Relaxed point defects in Au3SnP7 (P21/m)

Each is one defect in a periodic cell, named by the atoms that it adds and removes. Nearby atoms may have rearranged, and its site needn't be the most stable one. Unless it was free, the lattice is the bulk crystal's, which may come from another functional.

One Au vacancy (Au17P42Sn6, charge -1), relaxed in r2SCAN:
65
Lattice="8.4033 0 -6.1001 0 11.0597 0 10.5886 0 6.1173" pbc="T T T"
P 7.047 6.417 -5.093
P 7.054 10.172 -5.104
P 9.708 1.094 -4.899
P 9.735 4.425 -4.911
P 6.156 8.284 -4.357
P 9.108 6.452 -4.333
P 9.11 10.127 -4.343
Au 2.641 6.641 -1.896
Au 8.977 6.635 -1.911
Au 15.307 6.624 -1.893
Au 6.545 8.292 -1.93
Au 12.876 8.292 -1.93
Au 2.654 9.961 -1.9
Au 8.99 9.984 -1.91
Au 15.32 9.969 -1.893
P 5.696 0.993 -1.783
P 11.991 0.985 -1.782
P 8.633 2.771 -1.818
P 5.704 4.549 -1.793
P 11.997 4.558 -1.792
P 14.969 2.772 -1.714
P 4.963 6.534 -1.181
P 11.284 6.546 -1.173
P 4.985 10.061 -1.198
P 11.308 10.053 -1.195
P 1.406 0.88 -0.986
P 7.746 0.908 -1.015
P 14.037 0.886 -1.014
P 1.416 4.642 -0.996
P 7.759 4.625 -1.035
P 14.047 4.643 -1.032
Sn 4.463 2.774 -0.254
Sn 10.751 2.775 -0.257
Sn 17.155 2.773 -0.079
Sn 8.197 8.282 0.241
Sn 1.881 8.284 0.258
Sn 14.528 8.28 0.259
P 4.945 6.396 1.02
P 11.252 6.41 1.034
P 4.953 10.191 1.008
P 11.268 10.18 1.011
P 7.704 1.013 1.196
P 13.98 1.007 1.189
P 7.729 4.507 1.175
P 14.005 4.508 1.169
P 4.087 8.286 1.736
P 10.384 8.287 1.747
P 7 6.489 1.783
P 13.306 6.492 1.798
P 7.004 10.087 1.773
P 13.313 10.076 1.784
Au 16.264 0.872 1.919
Au 3.653 1.096 1.88
Au 10.009 1.087 1.934
Au 6.128 2.768 1.935
Au 12.425 2.768 1.921
Au 3.673 4.427 1.882
Au 10.021 4.431 1.938
Au 16.282 4.655 1.92
Au 10.799 8.288 4.186
P 9.933 0.998 4.366
P 12.856 2.769 4.354
P 9.938 4.537 4.358
P 9.219 6.532 4.924
P 9.238 10.061 4.911

One Sn vacancy (Au18P42Sn5, charge -2), relaxed in r2SCAN:
65
Lattice="8.4033 0 -6.1001 0 11.0597 0 10.5886 0 6.1173" pbc="T T T"
P 6.996 6.405 -5.062
P 7.006 10.187 -5.066
P 9.773 1.026 -4.891
P 9.799 4.508 -4.896
P 9.057 6.494 -4.303
P 6.123 8.283 -4.328
P 9.068 10.104 -4.304
Au 8.183 2.762 -4.113
Au 2.632 6.603 -1.905
Au 8.965 6.621 -1.872
Au 15.294 6.63 -1.877
Au 6.55 8.295 -1.886
Au 12.846 8.294 -1.895
Au 2.638 9.97 -1.893
Au 8.984 9.969 -1.865
Au 15.317 9.988 -1.861
P 5.675 4.564 -1.764
P 5.667 0.982 -1.74
P 11.916 1.09 -1.683
P 8.752 2.776 -1.706
P 14.951 2.773 -1.73
P 11.923 4.429 -1.676
P 4.947 6.545 -1.158
P 11.296 6.48 -1.187
P 4.961 10.06 -1.165
P 11.317 10.102 -1.207
P 14.009 0.884 -1.051
P 14.021 4.655 -1.057
P 7.745 0.937 -1.037
P 1.399 4.641 -1.005
P 7.752 4.601 -1.042
Sn 4.432 2.782 -0.208
Sn 17.15 2.776 -0.222
Sn 1.863 8.288 0.267
Sn 8.221 8.287 0.288
Sn 14.49 8.276 0.275
P 11.23 6.311 1.005
P 4.952 6.386 1.041
P 4.938 10.186 1.04
P 11.229 10.222 0.992
P 14.006 1.039 1.147
P 14.057 4.462 1.141
P 7.766 1.03 1.172
P 7.763 4.49 1.159
Au 12.359 2.773 1.648
P 10.429 8.28 1.747
Au 10.112 1.245 1.793
P 13.293 6.423 1.791
P 7.011 6.464 1.789
P 4.089 8.282 1.77
P 7.018 10.12 1.791
P 13.285 10.122 1.779
Au 16.307 1.088 1.921
Au 6.141 2.756 1.928
Au 10.075 4.302 1.859
Au 16.347 4.399 1.93
Au 3.679 1.086 1.974
Au 3.709 4.463 1.99
Au 10.796 8.3 4.189
P 9.924 0.983 4.325
P 12.88 2.783 4.349
P 9.944 4.563 4.335
P 9.217 6.541 4.949
P 9.229 10.068 4.958
P 11.965 0.906 5.108

One Sn vacancy (Au18P42Sn5, charge -4), relaxed in r2SCAN:
65
Lattice="8.4033 0 -6.1001 0 11.0597 0 10.5886 0 6.1173" pbc="T T T"
P 7.005 6.407 -5.054
P 7.027 10.18 -5.074
P 9.785 1.016 -4.885
P 9.805 4.501 -4.912
P 9.069 6.487 -4.307
P 6.138 8.285 -4.335
P 9.089 10.086 -4.316
Au 8.186 2.771 -4.1
Au 2.64 6.603 -1.914
Au 8.979 6.615 -1.875
Au 15.302 6.613 -1.878
Au 6.561 8.298 -1.897
Au 12.841 8.293 -1.901
Au 2.665 9.996 -1.909
Au 9.006 9.99 -1.871
Au 15.317 9.986 -1.874
P 5.655 4.553 -1.764
P 5.669 0.994 -1.744
P 11.929 1.126 -1.657
P 8.742 2.781 -1.691
P 14.945 2.771 -1.719
P 11.919 4.42 -1.683
P 4.951 6.539 -1.158
P 11.311 6.476 -1.18
P 4.985 10.064 -1.173
P 11.344 10.125 -1.198
P 14.007 4.641 -1.057
P 1.386 0.905 -0.998
P 7.739 0.938 -1.02
P 14.012 0.882 -1.039
P 7.731 4.6 -1.044
Sn 4.416 2.777 -0.185
Sn 17.15 2.786 -0.21
Sn 1.867 8.281 0.233
Sn 8.238 8.288 0.274
Sn 14.498 8.276 0.254
P 11.229 6.339 1.027
P 4.949 6.407 1.049
P 4.953 10.181 1.033
P 11.25 10.246 1.01
P 7.738 1.017 1.187
P 14.011 1.034 1.174
P 7.743 4.498 1.156
P 14.007 4.468 1.153
Au 12.303 2.757 1.651
P 10.453 8.291 1.725
Au 10.028 4.268 1.834
P 7.005 6.479 1.786
P 13.29 6.455 1.775
P 4.076 8.287 1.76
P 7.014 10.096 1.782
P 13.316 10.112 1.768
Au 16.315 1.108 1.931
Au 10.039 1.201 1.873
Au 6.135 2.764 1.932
Au 16.309 4.435 1.923
Au 3.69 1.059 2.001
Au 3.707 4.456 1.987
Au 10.786 8.294 4.166
P 9.93 0.984 4.342
P 12.89 2.769 4.328
P 9.941 4.564 4.315
P 9.241 10.069 4.94
P 9.222 6.53 4.958
P 11.988 4.621 5.091

One Sn vacancy (Au18P42Sn5, charge -3, atomic moments summing to 0.6 μB), relaxed in r2SCAN:
65
Lattice="8.4033 0 -6.1001 0 11.0597 0 10.5886 0 6.1173" pbc="T T T"
P 7 6.406 -5.06
P 7.015 10.185 -5.07
P 9.778 1.021 -4.887
P 9.8 4.503 -4.906
P 9.062 6.491 -4.305
P 6.129 8.285 -4.333
P 9.076 10.095 -4.31
Au 8.185 2.767 -4.105
Au 2.639 6.607 -1.91
Au 8.973 6.616 -1.875
Au 15.297 6.623 -1.877
Au 6.554 8.295 -1.896
Au 12.844 8.294 -1.898
Au 2.653 9.982 -1.899
Au 8.995 9.983 -1.87
Au 15.316 9.987 -1.868
P 5.666 4.557 -1.762
P 5.668 0.989 -1.739
P 11.919 1.111 -1.668
P 8.746 2.78 -1.696
P 14.947 2.771 -1.722
P 11.918 4.421 -1.679
P 4.951 6.541 -1.157
P 11.304 6.476 -1.188
P 4.976 10.062 -1.169
P 11.33 10.114 -1.205
P 14.012 4.647 -1.059
P 1.38 0.904 -1.002
P 7.743 0.937 -1.028
P 14.007 0.882 -1.043
P 1.399 4.631 -1.017
P 7.743 4.603 -1.043
Sn 4.426 2.779 -0.192
Sn 17.152 2.78 -0.214
Sn 1.864 8.285 0.25
Sn 8.226 8.287 0.275
Sn 14.492 8.276 0.264
P 11.227 6.324 1.012
P 4.95 6.396 1.047
P 4.948 10.185 1.037
P 11.236 10.234 0.998
P 14.036 4.464 1.145
P 7.753 1.023 1.182
P 14.012 1.036 1.162
P 7.752 4.497 1.158
Au 12.34 2.766 1.656
P 10.435 8.285 1.736
Au 10.084 1.233 1.828
Au 10.057 4.276 1.837
P 13.289 6.435 1.784
P 7.008 6.475 1.789
P 4.083 8.285 1.765
P 7.018 10.107 1.786
P 13.294 10.119 1.776
Au 16.313 1.099 1.93
Au 6.141 2.76 1.934
Au 16.33 4.42 1.927
Au 3.684 1.07 1.989
Au 3.705 4.455 1.989
Au 10.79 8.298 4.176
P 9.927 0.984 4.332
P 12.886 2.773 4.344
P 9.942 4.562 4.325
P 9.233 10.069 4.949
P 9.219 6.535 4.951

One P vacancy (Au18P41Sn6, charge +1), relaxed in r2SCAN:
65
Lattice="8.4033 0 -6.1001 0 11.0597 0 10.5886 0 6.1173" pbc="T T T"
P 7.064 10.209 -5.091
P 9.8 4.44 -4.941
P 6.155 8.296 -4.363
P 9.122 10.305 -4.405
P 9.065 6.431 -4.315
Au 8.11 2.913 -4.129
Au 8.975 6.644 -1.901
Au 15.295 6.613 -1.887
Au 2.61 6.686 -1.86
Au 6.552 8.284 -1.939
Au 12.875 8.286 -1.919
Au 8.97 9.93 -1.934
Au 15.304 9.945 -1.898
P 5.674 0.961 -1.809
P 11.965 0.975 -1.755
P 8.585 2.756 -1.752
P 5.66 4.585 -1.768
P 11.989 4.558 -1.781
P 14.932 2.784 -1.725
P 4.925 6.563 -1.158
P 11.279 6.553 -1.176
P 4.939 10.043 -1.237
P 11.286 10.036 -1.205
P 7.712 0.859 -1.014
P 14.042 0.87 -1.009
P 7.726 4.669 -1.035
P 14.039 4.652 -1.004
P 1.379 0.779 -0.86
Sn 17.165 2.737 -0.277
Sn 4.477 2.764 -0.286
Sn 10.774 2.776 -0.246
Sn 1.806 8.343 0.338
Sn 8.17 8.279 0.268
Sn 14.528 8.276 0.271
P 4.903 6.389 1.034
P 11.244 6.414 1.031
P 17.595 6.394 1.008
P 4.913 10.167 0.965
P 11.262 10.178 0.996
P 7.671 1.013 1.183
P 14.023 1.001 1.204
P 7.746 4.54 1.163
P 13.99 4.524 1.205
P 6.965 6.49 1.795
P 13.29 6.511 1.814
P 4.05 8.28 1.755
P 10.374 8.29 1.754
P 6.959 10.088 1.77
P 13.314 10.082 1.764
Au 9.985 1.098 1.89
Au 16.375 1.159 1.875
Au 6.214 2.85 1.925
Au 3.694 4.312 1.898
Au 10.044 4.405 1.916
Au 16.258 4.562 1.918
Au 4.025 1.08 2.013
Au 12.456 2.74 1.964
Au 10.797 8.294 4.212
Au 13.204 9.91 4.199
P 9.948 4.557 4.321
P 9.978 0.923 4.352
P 12.832 2.676 4.416
P 9.206 6.537 4.915
P 9.201 10.035 4.93
P 12.023 4.626 5.07

One P vacancy (Au18P41Sn6, charge -1), relaxed in r2SCAN:
65
Lattice="8.4033 0 -6.1001 0 11.0597 0 10.5886 0 6.1173" pbc="T T T"
P 7.018 6.384 -5.093
P 9.782 4.411 -4.974
P 7.114 10.188 -5.04
P 6.148 8.282 -4.362
P 9.097 6.414 -4.333
P 9.149 10.203 -4.305
Au 8.095 2.871 -4.153
Au 8.963 6.613 -1.906
Au 15.305 6.635 -1.891
Au 2.617 6.675 -1.864
Au 6.512 8.255 -1.917
Au 12.89 8.289 -1.913
Au 8.972 9.83 -1.909
Au 15.346 9.958 -1.875
P 5.675 0.947 -1.802
P 11.951 0.957 -1.767
P 8.579 2.727 -1.766
P 5.65 4.562 -1.785
P 11.984 4.561 -1.801
Au 2.587 10.165 -1.844
P 14.906 2.779 -1.746
P 4.923 6.537 -1.161
P 11.273 6.551 -1.173
P 4.936 10.038 -1.227
P 11.282 10.026 -1.179
P 7.719 4.645 -1.059
P 7.723 0.821 -1.027
P 14.022 0.865 -1.018
P 14.034 4.66 -1.043
P 1.371 1.014 -0.724
Sn 4.445 2.749 -0.318
Sn 17.153 2.704 -0.307
Sn 10.77 2.773 -0.264
Sn 1.791 8.345 0.333
Sn 8.182 8.284 0.27
Sn 14.535 8.289 0.292
P 4.911 6.38 1.033
P 11.253 6.417 1.038
P 4.924 10.155 0.974
P 11.269 10.187 1.024
P 7.734 4.533 1.145
P 7.688 0.994 1.175
P 14.014 1.01 1.191
P 13.99 4.52 1.163
P 4.051 8.271 1.75
P 6.974 6.488 1.782
P 13.295 6.504 1.811
P 10.398 8.294 1.775
P 6.965 10.088 1.79
P 13.314 10.103 1.82
Au 9.998 1.133 1.915
Au 16.374 1.121 1.873
Au 6.208 2.825 1.901
Au 12.428 2.771 1.898
Au 3.683 4.307 1.869
Au 10.019 4.425 1.904
Au 16.257 4.545 1.9
Au 3.998 1.07 1.993
Au 10.803 8.31 4.208
P 12.826 2.709 4.312
P 9.939 4.56 4.326
P 10.023 0.954 4.361
P 9.212 6.541 4.928
P 12.011 4.628 5.048
P 9.249 10.068 4.962

One P vacancy (Au18P41Sn6, charge -3), relaxed in r2SCAN:
65
Lattice="8.4033 0 -6.1001 0 11.0597 0 10.5886 0 6.1173" pbc="T T T"
P 7.032 10.184 -5.06
P 7.026 6.415 -5.046
P 9.77 1.02 -4.816
P 9.792 4.507 -4.849
P 9.082 6.514 -4.287
P 6.152 8.286 -4.331
P 9.083 10.068 -4.294
Au 5.768 1.162 -4.171
Au 8.144 2.78 -4.244
Au 2.613 6.561 -1.889
Au 8.963 6.627 -1.862
Au 15.324 6.641 -1.892
Au 6.498 8.296 -1.917
Au 12.883 8.286 -1.895
Au 15.323 9.939 -1.885
Au 2.636 10.026 -1.876
Au 8.98 9.969 -1.858
P 14.891 2.773 -1.758
P 5.754 4.599 -1.77
P 5.776 0.967 -1.737
P 12.015 1.005 -1.73
P 12.015 4.531 -1.749
P 4.92 6.546 -1.166
P 11.3 6.524 -1.17
P 4.957 10.073 -1.183
P 11.326 10.071 -1.184
P 7.853 0.977 -1.071
P 7.836 4.549 -1.139
P 14.057 0.858 -0.993
P 1.375 4.612 -0.973
P 14.061 4.667 -1.018
P 1.362 0.919 -0.941
Sn 10.387 2.762 -0.434
Sn 4.531 2.785 -0.286
Sn 17.023 2.781 -0.289
Sn 1.876 8.29 0.233
Sn 8.182 8.282 0.254
Sn 14.534 8.278 0.287
P 4.932 6.412 1.036
P 11.26 6.39 1.035
P 4.948 10.186 1.023
P 11.277 10.195 1.02
P 7.728 0.977 1.124
P 7.744 4.529 1.074
P 14.026 1.03 1.211
P 14.033 4.482 1.187
P 10.417 8.291 1.75
Au 12.293 2.76 1.776
P 6.993 6.477 1.785
P 13.314 6.469 1.808
P 4.07 8.291 1.761
P 6.997 10.08 1.786
P 13.331 10.104 1.801
Au 3.714 1.109 1.926
Au 10.02 1.066 1.931
Au 6.182 2.77 1.901
Au 3.726 4.407 1.924
Au 10.016 4.436 1.921
Au 16.356 4.392 1.926
Au 10.792 8.297 4.182
P 9.919 4.571 4.347
P 9.907 0.977 4.365
P 12.859 2.767 4.363
P 9.225 6.551 4.971
P 9.228 10.056 4.957

One interstitial Au atom (Au19P42Sn6, charge +1), loosely relaxed in r2SCAN:
67
Lattice="8.4033 0 -6.1001 0 11.0597 0 10.5886 0 6.1173" pbc="T T T"
P 7.026 6.39 -5.033
P 7.035 10.196 -5.048
P 9.768 1.033 -4.883
P 9.784 4.492 -4.9
P 9.079 6.477 -4.313
P 6.24 8.285 -4.289
P 9.085 10.104 -4.325
Au 8.174 2.767 -4.172
Au 11.973 8.297 -2.219
Au 15.477 6.12 -1.991
Au 2.608 6.565 -1.865
Au 8.9 6.577 -1.896
Au 6.563 8.297 -1.888
Au 2.634 10.04 -1.866
Au 8.92 10.035 -1.905
P 5.641 0.983 -1.786
P 11.962 1.011 -1.76
P 8.573 2.774 -1.755
P 11.962 4.529 -1.771
P 5.637 4.558 -1.798
P 14.905 2.771 -1.745
P 4.932 6.55 -1.188
P 4.961 10.054 -1.2
P 11.149 6.427 -1.069
Sn 14.325 8.302 -1.092
P 11.171 10.173 -1.083
P 1.402 0.909 -0.975
P 7.678 0.902 -1.017
P 14.003 0.925 -0.952
P 1.4 4.629 -0.991
P 7.681 4.629 -1.037
P 13.997 4.598 -0.959
Sn 4.451 2.778 -0.269
Sn 10.754 2.779 -0.231
Sn 17.116 2.78 -0.227
Sn 1.834 8.285 0.21
Sn 8.201 8.28 0.266
P 4.904 6.379 1.007
P 4.916 10.211 0.994
P 11.19 6.355 1.111
P 11.185 10.24 1.096
P 7.652 1.044 1.174
P 13.994 1.057 1.245
P 7.682 4.489 1.157
P 14.015 4.478 1.23
Au 14.54 8.308 1.47
P 4.028 8.286 1.619
P 6.97 6.472 1.748
P 6.976 10.11 1.732
P 13.234 6.396 1.847
P 10.369 8.285 1.778
P 13.224 10.197 1.844
Au 3.675 1.114 1.915
Au 16.323 1.101 1.908
Au 9.948 1.16 1.948
Au 6.074 2.777 1.921
Au 3.679 4.406 1.913
Au 9.977 4.362 1.944
Au 16.335 4.418 1.909
Au 12.407 2.77 1.957
Au 7.108 10.459 4.089
Au 10.776 8.295 4.18
P 9.948 1.003 4.369
P 12.862 2.778 4.379
P 9.944 4.548 4.357
P 9.261 6.531 4.979
P 9.294 10.079 4.965

One interstitial Au atom (Au19P42Sn6, charge +3), loosely relaxed in r2SCAN:
67
Lattice="8.4033 0 -6.1001 0 11.0597 0 10.5886 0 6.1173" pbc="T T T"
P 7.069 10.205 -5.063
P 7.062 6.374 -5.045
P 9.783 1.038 -4.895
P 9.802 4.469 -4.882
P 6.171 8.288 -4.383
P 9.103 6.46 -4.285
P 9.099 10.104 -4.3
Au 8.168 2.763 -4.181
Au 12.56 8.351 -2.131
Au 15.439 6.212 -1.999
Au 15.443 10.36 -1.997
Au 8.891 6.659 -1.879
Au 6.532 8.308 -1.904
Au 8.893 9.967 -1.875
P 5.664 0.978 -1.804
P 11.971 0.992 -1.793
P 8.596 2.772 -1.769
P 14.899 2.782 -1.752
P 5.668 4.576 -1.808
P 11.975 4.598 -1.786
Au 2.614 6.6 -1.81
Au 2.628 9.99 -1.835
P 4.941 6.563 -1.186
P 4.954 10.054 -1.213
P 11.175 6.503 -1.051
P 11.178 10.16 -1.092
P 1.421 0.902 -0.983
P 7.7 0.902 -1.009
P 14.008 0.917 -0.984
P 1.424 4.617 -0.984
P 14.003 4.63 -0.981
P 7.718 4.652 -1.034
Sn 15.248 8.29 -0.394
Sn 4.482 2.783 -0.288
Sn 10.781 2.783 -0.269
Sn 17.099 2.77 -0.228
Sn 1.854 8.282 0.292
Sn 8.186 8.297 0.3
Au 12.872 8.231 0.526
P 4.925 6.384 1.013
P 4.923 10.215 0.976
P 11.085 10.37 1.135
P 14.038 1.011 1.217
P 7.643 1.057 1.18
P 7.669 4.477 1.151
P 14.046 4.483 1.203
P 11.049 6.22 1.179
P 6.992 6.466 1.749
P 4.071 8.294 1.67
P 6.977 10.133 1.745
P 10.345 8.291 1.81
Au 3.692 1.1 1.889
Au 16.358 1.085 1.892
Au 6.063 2.781 1.919
Au 12.471 2.764 1.927
Au 3.702 4.425 1.901
Au 16.348 4.451 1.902
P 13.129 6.316 1.94
P 13.156 10.216 1.895
Au 9.93 1.258 1.95
Au 9.93 4.223 1.973
Au 10.81 8.292 4.224
P 9.965 1.028 4.359
P 12.899 2.777 4.365
P 9.969 4.503 4.36
P 9.324 10.104 4.931
P 9.302 6.501 4.956

One interstitial Au atom (Au19P42Sn6, charge +2, atomic moments summing to 0.6 μB), loosely relaxed in r2SCAN:
67
Lattice="8.4033 0 -6.1001 0 11.0597 0 10.5886 0 6.1173" pbc="T T T"
P 7.081 10.21 -5.058
P 7.069 6.38 -5.046
P 9.773 1.048 -4.879
P 9.785 4.473 -4.883
P 6.17 8.291 -4.408
P 9.1 6.47 -4.287
P 9.106 10.109 -4.297
Au 8.159 2.767 -4.169
Au 12.318 8.298 -2.104
Au 15.448 6.135 -2.026
Au 8.88 6.63 -1.885
Au 6.531 8.305 -1.903
Au 8.89 9.987 -1.878
P 5.646 0.983 -1.791
P 11.961 0.986 -1.776
P 8.585 2.769 -1.766
P 5.644 4.565 -1.804
P 11.952 4.566 -1.78
Au 2.618 6.588 -1.831
Au 2.637 10.003 -1.84
P 14.898 2.783 -1.742
P 4.936 6.559 -1.189
P 4.954 10.051 -1.2
P 11.148 6.462 -1.064
P 11.167 10.158 -1.079
P 1.421 0.913 -0.969
P 7.685 0.903 -1.015
P 14.002 0.924 -0.964
P 1.418 4.62 -0.981
P 7.692 4.636 -1.039
P 13.988 4.622 -0.971
Sn 15.37 8.3 -0.521
Sn 4.466 2.778 -0.271
Sn 10.773 2.774 -0.26
Sn 17.095 2.774 -0.213
Sn 1.871 8.285 0.28
Sn 8.2 8.291 0.283
Au 13.098 8.264 0.564
P 4.917 6.377 1.014
P 4.923 10.21 0.999
P 7.658 4.469 1.143
P 11.092 10.351 1.14
P 14.023 1.033 1.233
P 7.636 1.058 1.173
P 14.035 4.478 1.214
P 11.082 6.25 1.157
P 6.985 6.459 1.732
P 4.073 8.285 1.691
P 6.986 10.127 1.739
P 10.341 8.287 1.807
Au 3.681 1.094 1.903
Au 16.345 1.067 1.903
Au 9.939 1.238 1.948
Au 6.056 2.774 1.926
Au 12.454 2.769 1.94
Au 3.683 4.422 1.907
Au 16.344 4.468 1.904
P 13.158 6.328 1.91
P 13.166 10.235 1.889
Au 9.945 4.263 1.95
Au 7.082 10.469 4.09
Au 10.822 8.293 4.223
P 9.97 4.491 4.349
P 9.974 1.055 4.364
P 12.892 2.784 4.376
P 9.364 10.123 4.942
P 9.325 6.488 4.953

One interstitial Sn atom (Au18P42Sn7, charge +2), loosely relaxed in r2SCAN:
67
Lattice="8.4033 0 -6.1001 0 11.0597 0 10.5886 0 6.1173" pbc="T T T"
P 7.01 10.143 -5.07
P 7.005 6.443 -5.047
P 9.743 0.993 -4.927
P 9.771 4.52 -4.928
P 9.06 6.51 -4.319
P 6.098 8.283 -4.325
P 9.059 10.065 -4.335
Au 8.19 2.76 -4.223
Au 5.811 4.456 -4.217
Au 12.858 8.291 -1.97
P 12.053 0.881 -1.918
P 12.054 4.654 -1.907
Au 8.955 6.65 -1.912
Au 15.29 6.703 -1.936
Au 6.533 8.29 -1.923
Au 8.962 9.94 -1.917
Au 15.31 9.895 -1.94
P 5.647 0.961 -1.806
P 8.5 2.771 -1.824
P 14.934 2.773 -1.78
P 5.658 4.575 -1.809
P 2.295 2.774 -1.602
P 11.286 10.017 -1.263
P 4.932 6.561 -1.224
P 11.266 6.575 -1.241
P 4.943 10.031 -1.25
P 7.693 0.842 -1.057
P 14.09 0.836 -1.114
P 7.707 4.682 -1.07
P 14.097 4.685 -1.111
Sn 10.83 2.768 -0.776
Sn 17.1 2.777 -0.255
Sn 4.503 2.77 -0.231
Sn 1.837 8.281 0.237
Sn 8.166 8.284 0.242
Sn 14.529 8.278 0.229
P 11.316 10.141 0.933
P 4.877 10.151 0.939
P 4.882 6.434 0.963
P 11.314 6.474 0.952
P 14.129 0.878 1.06
P 7.576 0.967 1.148
P 7.607 4.545 1.139
P 14.146 4.636 1.063
P 6.918 6.522 1.749
P 4.002 8.285 1.703
P 10.4 8.302 1.725
P 6.91 10.048 1.737
P 13.34 10.05 1.746
Au 3.664 1.044 1.811
Au 3.687 4.487 1.825
P 13.34 6.529 1.767
Au 16.382 1.048 1.901
Au 6.119 2.769 1.926
Au 9.72 0.44 1.992
Sn 10.89 2.776 2.018
Au 9.742 5.116 2.01
Au 13.483 2.754 2.253
Au 13.219 6.652 4.179
Au 10.808 8.285 4.161
Au 13.218 9.947 4.173
P 9.877 0.897 4.393
P 9.894 4.648 4.4
P 9.179 6.607 4.991
P 9.194 9.974 4.971
P 11.964 0.822 5.097
P 11.989 4.702 5.097

One interstitial Sn atom (Au18P42Sn7, charge +4), loosely relaxed in r2SCAN:
67
Lattice="8.4033 0 -6.1001 0 11.0597 0 10.5886 0 6.1173" pbc="T T T"
P 7.017 6.366 -5.012
P 7.009 10.214 -5.019
P 9.77 1.023 -4.912
P 9.799 4.493 -4.938
P 6.129 8.283 -4.385
P 9.088 6.478 -4.321
P 9.083 10.101 -4.316
Au 8.202 2.772 -4.222
Au 6.46 8.294 -1.991
Au 8.984 6.534 -1.932
Au 2.647 6.625 -1.871
Au 12.905 8.311 -1.886
Au 2.648 9.973 -1.877
Au 9.016 10.093 -1.913
P 5.666 0.993 -1.784
P 11.971 0.975 -1.8
P 8.608 2.783 -1.806
P 14.93 2.759 -1.752
P 5.675 4.576 -1.794
P 11.975 4.568 -1.801
Au 15.227 6.343 -1.784
Au 15.254 10.233 -1.786
P 4.941 6.552 -1.172
P 11.279 6.551 -1.167
P 4.956 10.064 -1.21
P 11.312 10.057 -1.184
P 1.42 0.886 -1.008
P 7.719 0.918 -1.048
P 13.992 4.549 -0.966
P 1.423 4.644 -1.033
P 7.731 4.639 -1.036
P 13.995 0.943 -0.947
Sn 4.471 2.792 -0.294
Sn 10.779 2.769 -0.297
Sn 17.128 2.78 -0.26
Sn 8.205 8.305 0.045
Sn 14.458 8.24 0.349
Sn 1.915 8.286 0.325
P 11.249 6.328 1.027
P 4.894 6.387 1.02
P 4.899 10.23 0.971
P 11.297 10.25 1.009
P 7.729 1.09 1.146
P 7.734 4.436 1.142
P 14.042 1.024 1.244
P 14.044 4.457 1.219
P 6.963 6.376 1.713
P 10.474 8.303 1.677
P 6.971 10.206 1.657
P 13.3 6.426 1.832
P 4.114 8.299 1.784
P 13.329 10.104 1.821
Au 3.68 1.14 1.878
Au 10.026 1.096 1.888
Au 16.362 1.152 1.911
Au 6.1 2.759 1.918
Au 12.427 2.757 1.922
Au 3.698 4.39 1.89
Au 10.028 4.385 1.895
Au 16.357 4.381 1.92
Sn 8.25 8.287 3.221
Au 10.905 8.294 4.24
P 9.973 1.032 4.315
P 9.966 4.523 4.303
P 12.879 2.767 4.354
P 9.252 6.441 5.023
P 9.301 10.161 5.012

One interstitial Sn atom (Au18P42Sn7, charge -2), loosely relaxed in r2SCAN:
67
Lattice="8.4033 0 -6.1001 0 11.0597 0 10.5886 0 6.1173" pbc="T T T"
P 7.022 6.442 -5.053
P 7.045 10.198 -5.092
P 9.832 0.965 -4.994
P 9.77 4.499 -4.934
P 9.115 10.04 -4.405
Au 8.057 2.654 -4.341
P 9.082 6.514 -4.348
P 6.151 8.327 -4.339
Au 5.796 4.449 -4.165
P 8.985 1.428 -2.322
Sn 9.385 3.87 -2.112
Au 9.06 9.652 -1.967
Au 9.005 6.79 -1.916
Au 15.339 6.815 -1.875
Au 6.464 8.325 -1.929
Au 12.891 8.354 -1.891
Au 15.305 10.044 -1.873
P 5.621 0.97 -1.752
P 11.932 1.081 -1.704
P 14.893 2.79 -1.724
P 5.602 4.642 -1.733
P 12.178 4.593 -1.743
P 4.844 6.611 -1.161
P 11.363 6.567 -1.192
P 4.873 10.076 -1.153
P 11.322 10.094 -1.2
P 7.6 0.607 -0.969
P 14.014 0.89 -0.995
P 14.214 4.746 -0.993
P 7.539 4.923 -0.88
Sn 17.059 2.8 -0.305
Sn 4.459 2.802 -0.218
Sn 10.873 2.867 0.016
Sn 1.864 8.295 0.193
Sn 8.125 8.331 0.312
Sn 14.555 8.322 0.284
P 4.858 6.502 1.046
P 11.307 6.463 0.997
P 4.92 10.239 1.047
P 11.278 10.195 0.985
P 14.06 0.993 1.191
P 7.707 1.071 1.178
P 14.105 4.55 1.194
P 7.611 4.627 1.248
P 10.406 8.321 1.738
P 13.345 6.515 1.795
P 4.001 8.369 1.771
P 13.335 10.1 1.76
P 6.981 10.166 1.816
Au 10.014 0.988 1.926
Au 16.32 1.037 1.927
Au 3.731 1.127 1.946
Au 3.713 4.504 1.896
Au 9.904 4.804 1.942
P 6.888 6.597 1.86
Au 6.154 2.81 1.962
Au 12.615 2.783 2.02
Au 13.166 6.658 4.177
Au 10.764 8.334 4.152
Au 13.211 9.935 4.152
P 9.936 1.003 4.325
P 9.906 4.626 4.336
P 12.853 2.797 4.383
P 9.22 10.091 4.92
P 11.996 0.858 5.037
P 9.228 6.598 4.972
P 11.966 4.676 5.076
